Relaxed structures: P63/mmc Zn(0001) on P42/mnm TaO2(100)

18 cells of Zn(0001) on 7 of TaO2(100), with [11-20] along [012]; the film is strained by −4.1% and −4.2% in the plane and +8.9% along its normal. The learned potential PET-MAD placed the film on the substrate, for up to three pairs of terminations. DFT then relaxed up to 6 Å on each side of the interface, with the rest of the substrate held and the rest of the film rigid, and the same atoms of each slab alone.

The interface (O70Ta35Zn90), relaxed in r2SCAN+rVV10:
195
Lattice="-5.7068 4.948 0 -8.5602 -9.896 0 0 0 38.4" pbc="T T F"
O -12.837 -4.563 7.101
O -9.983 -4.563 7.101
O -7.13 -4.563 7.101
O -4.277 -4.563 7.101
O -7.13 0.385 7.101
O -4.277 0.385 7.101
O -1.423 0.385 7.101
Ta -11.409 -5.001 8.337
Ta -8.555 -5.001 8.337
Ta -5.702 -5.001 8.337
Ta -8.555 -0.053 8.337
Ta -5.702 -0.053 8.337
Ta -2.848 -0.053 8.337
Ta -5.702 4.895 8.337
O -9.984 -6.28 9.03
O -7.131 -6.28 9.03
O -9.984 -1.332 9.03
O -7.131 -1.332 9.03
O -4.277 -1.332 9.03
O -1.424 -1.332 9.03
O -4.277 3.616 9.03
O -8.565 -8.613 9.687
O -11.418 -3.665 9.687
O -8.565 -3.665 9.687
O -5.711 -3.665 9.687
O -8.565 1.283 9.687
O -5.711 1.283 9.687
O -2.858 1.283 9.687
Ta -9.988 -7.442 10.713
Ta -7.134 -7.442 10.713
Ta -9.988 -2.494 10.713
Ta -7.134 -2.494 10.713
Ta -4.281 -2.494 10.713
Ta -7.134 2.454 10.713
Ta -4.281 2.454 10.713
O -11.418 -6.28 11.683
O -8.564 -6.28 11.683
O -5.711 -6.28 11.683
O -8.564 -1.332 11.683
O -5.711 -1.332 11.683
O -2.858 -1.332 11.683
O -5.711 3.616 11.683
O -12.843 -3.845 12.134
O -9.989 -3.845 12.134
O -7.136 -3.845 12.134
O -4.283 -3.845 12.134
O -7.136 1.103 12.134
O -4.283 1.103 12.134
O -1.429 1.103 12.134
Ta -11.414 -4.948 13.179
Ta -8.56 -4.948 13.179
Ta -5.707 -4.948 13.179
Ta -8.56 0 13.179
Ta -5.707 0 13.179
Ta -2.853 0 13.179
Ta 0 0 13.179
O -12.852 -6.108 14.086
O -9.97 -6.098 14.126
O -1.411 -1.125 14.138
O -7.121 -6.075 14.161
O -9.994 -1.096 14.187
O -7.156 -1.113 14.175
O -4.288 -1.103 14.193
O -11.379 -3.608 14.633
O -8.584 -3.576 14.626
O -8.649 1.364 14.593
O -5.759 1.4 14.579
O -2.848 1.395 14.638
O -8.515 -8.509 14.689
O -5.744 -3.528 14.67
Ta -7.27 2.491 15.628
Ta -4.418 2.479 15.602
Ta -9.955 -7.444 15.7
Ta -6.959 -7.413 15.682
Ta -7.223 -2.474 15.694
Ta -4.24 -2.493 15.702
Ta -10.006 -2.449 15.687
O -11.45 -6.483 16.29
O -8.557 -6.379 16.473
O -5.718 3.606 16.515
O -5.683 -6.159 16.597
O -5.745 -1.413 16.552
O -8.541 -1.285 16.627
O -2.901 -1.262 16.595
O -7.094 1.112 17.009
O -4.287 1.108 17.01
O -7.241 -3.881 17.076
O -12.772 -3.771 17.206
O -4.254 -3.799 17.231
O -1.41 1.083 17.165
O -10.048 -3.718 17.288
Ta -14.177 -4.953 18.151
Ta -8.72 -4.905 18.233
Ta -5.739 -4.917 18.182
Ta -8.323 -0.002 18.189
Ta -3.015 -0.012 18.15
Ta -5.668 0.051 18.174
O -10.223 -6.111 18.503
O -12.731 -6.117 18.625
O -7.171 -6.037 18.691
Ta -11.444 -4.51 18.705
O -7.105 -1.334 18.809
O -1.406 -0.954 18.834
O -4.263 -1.313 18.892
O -9.951 -0.832 18.936
Zn -7.204 -3.162 20.024
Zn -4.016 2.299 20.003
Zn -6.506 1.614 20.305
Zn -4.734 -2.596 20.401
Zn -8.012 -8.528 20.513
Zn -9.997 -6.727 20.451
Zn -9.484 -4.073 20.686
Zn -1.933 0.77 20.839
Zn -11.452 -2.605 21.014
Zn -4.388 -0.022 21.022
Zn -7.709 -5.968 21.157
Zn -6.704 -0.901 21.245
Zn -8.681 0.788 21.224
Zn -5.415 -4.901 21.304
Zn -9.05 -1.742 21.439
Zn -5.708 3.801 21.402
Zn -11.838 -5.293 21.491
Zn -2.454 -1.704 21.454
Zn -11.092 -7.449 23.143
Zn -8.235 -4.205 23.083
Zn -9.185 -9.143 23.207
Zn -12.539 -3.396 23.477
Zn -3.002 -0.038 23.539
Zn -5.364 -0.919 23.647
Zn -9.668 -0.11 23.575
Zn -7.258 0.736 23.592
Zn -6.379 -5.872 23.661
Zn -10.146 -2.61 23.716
Zn -4.883 1.575 23.72
Zn -8.737 -6.719 23.845
Zn -12.99 -5.862 23.797
Zn -10.564 -5.052 23.789
Zn -5.884 -3.405 23.761
Zn -3.496 -2.574 23.757
Zn -7.744 -1.779 23.836
Zn -6.811 3.23 23.842
Zn -8.222 -8.056 26.125
Zn -10.125 -6.407 26.125
Zn -7.747 -5.582 26.125
Zn -12.027 -4.758 26.125
Zn -5.369 -4.758 26.125
Zn -9.649 -3.933 26.125
Zn -7.271 -3.108 26.125
Zn -11.551 -2.284 26.125
Zn -4.893 -2.284 26.125
Zn -9.174 -1.459 26.125
Zn -2.516 -1.459 26.125
Zn -6.796 -0.634 26.125
Zn -4.418 0.19 26.125
Zn -8.698 1.015 26.125
Zn -2.04 1.015 26.125
Zn -6.32 1.84 26.125
Zn -3.942 2.664 26.125
Zn -5.845 4.314 26.125
Zn -9.172 -9.161 28.695
Zn -11.075 -7.512 28.695
Zn -8.697 -6.687 28.695
Zn -12.977 -5.863 28.695
Zn -6.319 -5.863 28.695
Zn -10.599 -5.038 28.695
Zn -8.221 -4.213 28.695
Zn -12.501 -3.389 28.695
Zn -5.843 -3.389 28.695
Zn -10.124 -2.564 28.695
Zn -3.466 -2.564 28.695
Zn -7.746 -1.739 28.695
Zn -5.368 -0.915 28.695
Zn -9.648 -0.09 28.695
Zn -2.99 -0.09 28.695
Zn -7.27 0.735 28.695
Zn -4.892 1.559 28.695
Zn -6.795 3.209 28.695
Zn -8.221 -8.058 31.265
Zn -10.123 -6.408 31.265
Zn -7.746 -5.584 31.265
Zn -12.026 -4.759 31.265
Zn -5.368 -4.759 31.265
Zn -9.648 -3.934 31.265
Zn -7.27 -3.11 31.265
Zn -11.55 -2.285 31.265
Zn -4.892 -2.285 31.265
Zn -9.172 -1.46 31.265
Zn -2.514 -1.46 31.265
Zn -6.794 -0.636 31.265
Zn -4.417 0.189 31.265
Zn -8.697 1.014 31.265
Zn -2.039 1.014 31.265
Zn -6.319 1.838 31.265
Zn -3.941 2.663 31.265
Zn -5.843 4.312 31.265

The strained slab of P63/mmc Zn(0001) alone (Zn90), relaxed in r2SCAN+rVV10:
90
Lattice="-5.7068 4.948 0 -8.5602 -9.896 0 0 0 24" pbc="T T F"
Zn -8.238 -7.94 7.094
Zn -10.14 -6.291 7.094
Zn -7.763 -5.466 7.094
Zn -12.043 -4.641 7.094
Zn -5.385 -4.641 7.094
Zn -9.665 -3.817 7.094
Zn -7.287 -2.992 7.094
Zn -11.567 -2.167 7.094
Zn -4.909 -2.167 7.094
Zn -9.189 -1.343 7.094
Zn -2.531 -1.343 7.094
Zn -6.811 -0.518 7.094
Zn -4.434 0.307 7.094
Zn -8.714 1.131 7.094
Zn -2.056 1.131 7.094
Zn -6.336 1.956 7.094
Zn -3.958 2.781 7.094
Zn -5.86 4.43 7.094
Zn -9.201 -9.053 9.55
Zn -11.103 -7.404 9.55
Zn -8.725 -6.579 9.55
Zn -13.005 -5.754 9.55
Zn -6.347 -5.754 9.55
Zn -10.627 -4.93 9.55
Zn -8.25 -4.105 9.55
Zn -12.53 -3.28 9.55
Zn -5.872 -3.28 9.55
Zn -10.152 -2.456 9.55
Zn -3.494 -2.456 9.55
Zn -7.774 -1.631 9.55
Zn -5.396 -0.806 9.55
Zn -9.676 0.018 9.55
Zn -3.018 0.018 9.55
Zn -7.298 0.843 9.55
Zn -4.921 1.668 9.55
Zn -6.823 3.317 9.55
Zn -8.243 -7.945 12.003
Zn -10.145 -6.295 12.003
Zn -7.767 -5.471 12.003
Zn -12.047 -4.646 12.003
Zn -5.389 -4.646 12.003
Zn -9.669 -3.821 12.003
Zn -7.291 -2.997 12.003
Zn -11.572 -2.172 12.003
Zn -4.914 -2.172 12.003
Zn -9.194 -1.347 12.003
Zn -2.536 -1.347 12.003
Zn -6.816 -0.523 12.003
Zn -4.438 0.302 12.003
Zn -8.718 1.127 12.003
Zn -2.06 1.127 12.003
Zn -6.34 1.951 12.003
Zn -3.962 2.776 12.003
Zn -5.865 4.425 12.003
Zn -9.193 -9.05 14.573
Zn -11.095 -7.4 14.573
Zn -8.717 -6.576 14.573
Zn -12.997 -5.751 14.573
Zn -6.339 -5.751 14.573
Zn -10.619 -4.926 14.573
Zn -8.242 -4.102 14.573
Zn -12.522 -3.277 14.573
Zn -5.864 -3.277 14.573
Zn -10.144 -2.452 14.573
Zn -3.486 -2.452 14.573
Zn -7.766 -1.628 14.573
Zn -5.388 -0.803 14.573
Zn -9.668 0.022 14.573
Zn -3.01 0.022 14.573
Zn -7.29 0.846 14.573
Zn -4.913 1.671 14.573
Zn -6.815 3.32 14.573
Zn -8.241 -7.946 17.143
Zn -10.144 -6.297 17.143
Zn -7.766 -5.472 17.143
Zn -12.046 -4.647 17.143
Zn -5.388 -4.647 17.143
Zn -9.668 -3.823 17.143
Zn -7.29 -2.998 17.143
Zn -11.57 -2.173 17.143
Zn -4.912 -2.173 17.143
Zn -9.193 -1.349 17.143
Zn -2.534 -1.349 17.143
Zn -6.815 -0.524 17.143
Zn -4.437 0.301 17.143
Zn -8.717 1.125 17.143
Zn -2.059 1.125 17.143
Zn -6.339 1.95 17.143
Zn -3.961 2.775 17.143
Zn -5.863 4.424 17.143
